Relaxed point defects in GeMg18Se6S13 (P1)

Each is one defect in a periodic cell, named by the atoms that it adds and removes. Nearby atoms may have rearranged, and its site needn't be the most stable one. Unless it was free, the lattice is the bulk crystal's, which may come from another functional.

P in place of one S atom (Ge2Mg36PS25Se12, charge -1), loosely relaxed in r2SCAN+rVV10:
76
Lattice="6.3585 9.2391 -0.0061 7.0702 -4.1081 -7.6832 -6.3617 5.1384 -7.6838" pbc="T T T"
Mg 1.424 4.426 -13.756
S 3.554 5.914 -13.573
Mg 5.61 7.434 -13.362
Se 7.782 8.972 -13.094
Mg 3.628 1.329 -12.91
Mg 2.078 7.654 -12.193
S 4.241 9.184 -11.942
Mg -0.041 1.501 -11.65
Se 2.136 3.084 -11.558
Mg 4.31 4.662 -11.4
S 6.38 6.211 -11.149
Mg 8.524 7.741 -10.856
S 4.252 0.105 -10.708
S 0.723 9.359 -10.713
Mg 6.405 1.621 -10.559
Mg 2.884 10.859 -10.574
S -1.428 3.254 -10.322
S 8.482 3.256 -10.298
Mg 0.664 4.782 -10.047
Se 2.829 6.438 -9.991
Mg 4.994 7.981 -9.728
S 7.071 9.486 -9.52
Mg 2.759 1.82 -9.241
Se 5.009 3.337 -9.141
Se 1.454 12.586 -9.144
Mg -2.754 4.969 -8.931
Mg 7.112 4.978 -8.909
S 9.203 6.513 -8.721
S -0.728 6.569 -8.721
Mg 4.92 -1.064 -8.517
Mg 1.398 8.18 -8.527
S 7.089 0.448 -8.275
S 3.568 9.714 -8.296
Mg -0.688 2.006 -8.093
Mg 9.172 1.985 -8.1
P 1.377 3.547 -7.869
S 11.227 3.506 -7.868
Ge 3.307 4.968 -7.713
Ge 13.416 5.12 -7.688
Se -4.187 6.739 -7.509
Se 5.768 6.772 -7.491
Mg -2.042 8.31 -7.27
Mg 7.842 8.305 -7.272
S 3.546 0.563 -7.08
S -0.006 9.844 -7.102
Mg 5.697 2.1 -6.851
Mg 2.176 11.341 -6.859
S -2.123 3.734 -6.654
S 7.814 3.719 -6.659
Mg -0.014 5.248 -6.509
Mg 9.867 5.263 -6.487
Se 5.613 -2.328 -6.236
Se 2.075 6.949 -6.234
Mg 4.265 8.504 -6.096
S -0.002 0.778 -5.86
Mg 2.058 2.32 -5.704
Se 4.263 3.841 -5.387
Mg 6.436 5.444 -5.257
S -1.391 7.013 -5.077
S 8.509 7.002 -5.058
Mg 4.197 -0.589 -4.808
Mg 0.663 8.651 -4.81
S 2.822 10.164 -4.657
S 6.354 0.914 -4.649
Mg -1.443 2.528 -4.517
S 0.698 4.073 -4.212
Mg 2.777 5.612 -3.981
Se 4.951 7.194 -3.827
Mg 7.135 8.773 -3.735
S 2.835 1.086 -3.459
Mg 4.984 2.613 -3.177
Mg 3.476 8.905 -2.405
Se -0.716 1.288 -2.285
Mg 1.449 2.869 -2.071
S 3.53 4.371 -1.803
Mg 5.608 5.896 -1.586

P in place of one S atom (Ge2Mg36PS25Se12, charge +1), loosely relaxed in r2SCAN+rVV10:
76
Lattice="6.3585 9.2391 -0.0061 7.0702 -4.1081 -7.6832 -6.3617 5.1384 -7.6838" pbc="T T T"
Ge 7.057 10.265 -15.365
Mg 1.427 4.427 -13.745
S 3.541 5.93 -13.546
Mg 5.61 7.445 -13.357
Se 7.782 8.988 -13.075
Mg 3.63 1.338 -12.903
Mg 2.09 7.669 -12.204
S 4.228 9.193 -11.93
Mg -0.033 1.514 -11.649
Se 2.144 3.095 -11.529
Mg 4.316 4.669 -11.423
S 6.367 6.233 -11.122
Mg 8.521 7.753 -10.851
S 4.258 0.135 -10.688
S 0.722 9.338 -10.712
Mg 6.423 1.608 -10.557
Mg 2.871 10.861 -10.559
S -1.407 3.241 -10.282
S 8.473 3.26 -10.318
Mg 0.645 4.8 -10.064
Se 2.86 6.386 -9.871
Mg 4.979 8.017 -9.762
S 7.053 9.49 -9.45
Mg 2.779 1.802 -9.249
Se 4.96 3.436 -9.069
Se 1.457 12.589 -9.139
Mg -2.755 4.98 -8.919
Mg 7.153 4.966 -8.93
S 9.152 6.549 -8.691
S -0.721 6.567 -8.695
Mg 4.937 -1.051 -8.505
Mg 1.361 8.191 -8.513
S 7.094 0.476 -8.282
S 3.535 9.686 -8.278
Mg -0.779 1.957 -8.097
Mg 9.181 1.992 -8.091
S 11.227 3.518 -7.869
P 1.54 3.672 -7.849
Ge 3.403 5.042 -7.693
Se 5.517 6.594 -7.502
Se -4.181 6.744 -7.491
Mg -2.044 8.316 -7.259
Mg 7.896 8.344 -7.255
S 3.575 0.593 -7.077
S -0.003 9.833 -7.07
Mg 5.726 2.095 -6.838
Mg 2.16 11.35 -6.849
S -2.078 3.714 -6.664
S 7.806 3.737 -6.666
Mg -0.026 5.26 -6.476
Mg 9.87 5.269 -6.487
Se 2.143 6.865 -6.288
Se 5.613 -2.319 -6.226
Mg 4.241 8.553 -6.048
S 0.01 0.769 -5.91
Mg 2.078 2.308 -5.676
Se 4.248 3.911 -5.482
Mg 6.469 5.432 -5.202
S 8.478 7.027 -5.089
S -1.362 7.019 -5.042
Mg 4.208 -0.573 -4.807
Mg 0.659 8.681 -4.795
S 6.369 0.945 -4.624
S 2.813 10.165 -4.643
Mg -1.44 2.543 -4.495
S 0.714 4.059 -4.216
Mg 2.776 5.609 -3.946
Se 4.95 7.192 -3.838
Mg 7.133 8.783 -3.717
S 2.852 1.105 -3.462
Mg 4.986 2.614 -3.148
Mg 3.479 8.909 -2.391
Se -0.722 1.287 -2.282
Mg 1.452 2.872 -2.057
S 3.549 4.372 -1.813
Mg 5.61 5.912 -1.571

P in place of one S atom (Ge2Mg36PS25Se12, atomic moments summing to 0.6 μB), loosely relaxed in r2SCAN+rVV10:
76
Lattice="6.3585 9.2391 -0.0061 7.0702 -4.1081 -7.6832 -6.3617 5.1384 -7.6838" pbc="T T T"
Mg 1.424 4.422 -13.755
S 3.547 5.916 -13.563
Mg 5.61 7.437 -13.363
Se 7.785 8.975 -13.088
Mg 3.628 1.332 -12.911
Mg 2.088 7.658 -12.2
S 4.237 9.183 -11.935
Mg -0.034 1.504 -11.654
Se 2.143 3.091 -11.544
Mg 4.314 4.665 -11.415
S 6.374 6.217 -11.142
Mg 8.523 7.74 -10.858
S 4.254 0.116 -10.705
S 0.717 9.343 -10.722
Mg 6.41 1.613 -10.558
Mg 2.876 10.856 -10.572
S -1.419 3.245 -10.307
S 8.473 3.255 -10.311
Mg 0.646 4.791 -10.07
Se 2.844 6.406 -9.93
Mg 4.993 7.993 -9.741
S 7.063 9.491 -9.497
Mg 2.77 1.797 -9.252
Se 4.98 3.387 -9.104
Se 1.459 12.585 -9.145
Mg -2.755 4.973 -8.93
Mg 7.133 4.979 -8.919
S 9.189 6.527 -8.714
S -0.722 6.564 -8.713
Mg 4.924 -1.063 -8.514
Mg 1.379 8.185 -8.528
S 7.089 0.46 -8.282
S 3.551 9.695 -8.293
Mg -0.731 1.98 -8.102
Mg 9.174 1.988 -8.098
S 11.228 3.507 -7.875
P 1.437 3.597 -7.863
Ge 3.315 4.974 -7.711
Ge 13.415 5.119 -7.69
Se -4.182 6.739 -7.503
Se 5.685 6.711 -7.497
Mg -2.044 8.31 -7.27
Mg 7.837 8.296 -7.272
S 3.548 0.568 -7.086
S -0.005 9.834 -7.092
Mg 5.705 2.089 -6.85
Mg 2.171 11.34 -6.86
S -2.101 3.723 -6.665
S 7.805 3.723 -6.667
Mg -0.03 5.257 -6.491
Mg 9.867 5.259 -6.49
Se 2.109 6.9 -6.271
Se 5.61 -2.327 -6.232
Mg 4.261 8.52 -6.083
S 0.002 0.778 -5.887
Mg 2.068 2.3 -5.69
Se 4.252 3.876 -5.448
Mg 6.454 5.444 -5.243
S -1.376 7.016 -5.061
S 8.502 7.012 -5.07
Mg 4.199 -0.584 -4.814
Mg 0.666 8.66 -4.81
S 2.82 10.157 -4.659
S 6.361 0.93 -4.643
Mg -1.44 2.531 -4.513
S 0.707 4.066 -4.221
Mg 2.773 5.61 -3.967
Se 4.948 7.189 -3.838
Mg 7.133 8.774 -3.73
S 2.843 1.094 -3.464
Mg 4.981 2.613 -3.172
Mg 3.478 8.905 -2.403
Se -0.717 1.287 -2.29
Mg 1.449 2.87 -2.068
S 3.54 4.372 -1.814
Mg 5.612 5.903 -1.585
